Relaxed surfaces of HgTe2Li2 (I-42d)

Miller indices refer to the conventional cell with roughly a = 6.5 Å, c = 13.1 Å. A slab's termination, or an adsorbate's site, needn't be the most stable one. Unless it was free, the lattice is the bulk crystal's, which may come from another functional.

A (110) slab (6 Hg, 12 Li and 12 Te atoms), relaxed in r2SCAN+rVV10 with the first 10 atoms held:
30
Lattice="7.9857 0 0 -2.4813 7.5904 0 0 0 25.9978" pbc="T T F"
Hg 0 0 11.827
Li 5.395 1.878 11.827
Te 0.073 2.853 11.818
Li 0.109 5.712 11.827
Te 2.815 6.635 11.836
Li 1.35 1.917 14.171
Te 4.055 2.839 14.162
Hg -1.241 3.795 14.171
Li 4.155 5.674 14.171
Te -1.168 6.649 14.18
Te 0.277 2.908 6.569
Li 5.951 1.459 7.043
Te 2.846 6.434 7.161
Li 0.261 5.524 7.293
Hg 2.563 3.085 7.859
Li 0.085 1.843 9.144
Te 4.842 2.91 9.225
Hg 4.157 0.033 9.381
Te -1.121 6.912 9.44
Li 4.182 5.672 9.488
Li 5.422 1.877 16.51
Te 0.119 3.116 16.557
Hg 2.916 3.828 16.617
Te 3.601 6.705 16.772
Li -1.156 5.638 16.854
Hg 1.323 6.881 18.139
Li 1.501 1.728 18.705
Te 4.087 2.639 18.837
Li 4.711 5.254 18.955
Te -0.963 6.703 19.429

A (101) slab (6 Hg, 12 Li and 12 Te atoms), relaxed in r2SCAN+rVV10 with the first 15 atoms held:
30
Lattice="6.63 0 0 -3.315 7.2651 0 0 0 31.2472" pbc="T T F"
Te 4.985 3.558 11.566
Li 3.315 1.393 12.318
Te 1.657 6.44 13.03
Hg 3.315 4.24 13.778
Li 0 4.269 13.793
Te 1.645 2.046 14.515
Li 3.315 7.087 15.238
Hg 0 7.116 15.253
Te -1.657 4.916 16.001
Li 3.315 2.698 16.713
Te 4.985 0.533 17.465
Li 0 5.633 18.218
Te 1.657 3.415 18.929
Li 0 1.244 19.693
Hg 3.315 1.215 19.678
Te 4.944 2.151 6.687
Hg 3.254 3.736 7.958
Li 3.722 0.212 8.265
Hg 0.016 2.179 8.782
Te 1.308 5.027 9.163
Te 1.764 0.639 10.136
Li 3.515 5.778 10.826
Li 1.155 3.194 11.335
Te -1.619 6.272 20.49
Hg 0.255 4.159 21.232
Li 3.226 4.094 21.338
Te 5.012 1.914 21.888
Li 0.276 6.882 22.506
Te 1.565 4.753 23.605
Li -0.733 3.462 23.907

A (213) slab (10 Hg, 20 Li and 20 Te atoms), relaxed in r2SCAN+rVV10 with the first 17 atoms held:
50
Lattice="7.9857 0 0 2.7522 14.5674 0 0 0 26.1545" pbc="T T F"
Te 5.161 11.855 11.09
Li 5.124 2.049 11.405
Hg 6.474 9.338 11.386
Te 9.153 14.101 11.696
Li 1.132 4.312 12.016
Te 2.419 1.801 12.293
Li 5.072 6.586 12.589
Te 6.412 4.081 12.908
Hg 7.715 1.56 13.218
Li 9.064 8.849 13.2
Te 2.408 6.34 13.533
Hg 3.722 3.823 13.829
Li 5.124 11.102 13.848
Te 6.401 8.586 14.139
Li 9.117 13.365 14.458
Te 2.419 10.853 14.736
Li 2.319 1.071 15.032
Li 4.036 0.88 7.256
Te 7.938 12.696 7.335
Te 1.195 0.674 8.01
Te 5.444 2.714 8.661
Hg 5.622 13.214 8.685
Hg 6.487 0.072 8.81
Li 3.887 4.824 9.006
Te 1.194 5.05 9.115
Li 7.772 7.34 9.134
Li 8.005 2.684 9.545
Te 5.064 7.396 9.781
Li 3.803 9.847 9.835
Li 7.932 12.034 10.136
Te 9.123 9.501 10.381
Hg 2.354 6.91 10.749
Li 3.772 14.318 10.766
Li 3.75 8.404 15.145
Te 6.397 13.036 15.44
Li 1.253 4.716 15.623
Li 6.137 3.132 15.722
Te 7.635 0.757 15.937
Hg 7.78 10.548 15.976
Te 3.415 3.229 16.606
Hg 3.669 12.45 16.598
Hg 4.944 5.688 17.47
Te 7.491 4.792 17.743
Hg 8.781 7.191 17.803
Te 3.459 7.899 17.804
Li 1.489 0.715 17.989
Li 6.279 12.082 18.126
Te 7.736 9.716 18.603
Li 2.404 10.567 18.868
Te 3.923 12.852 19.268
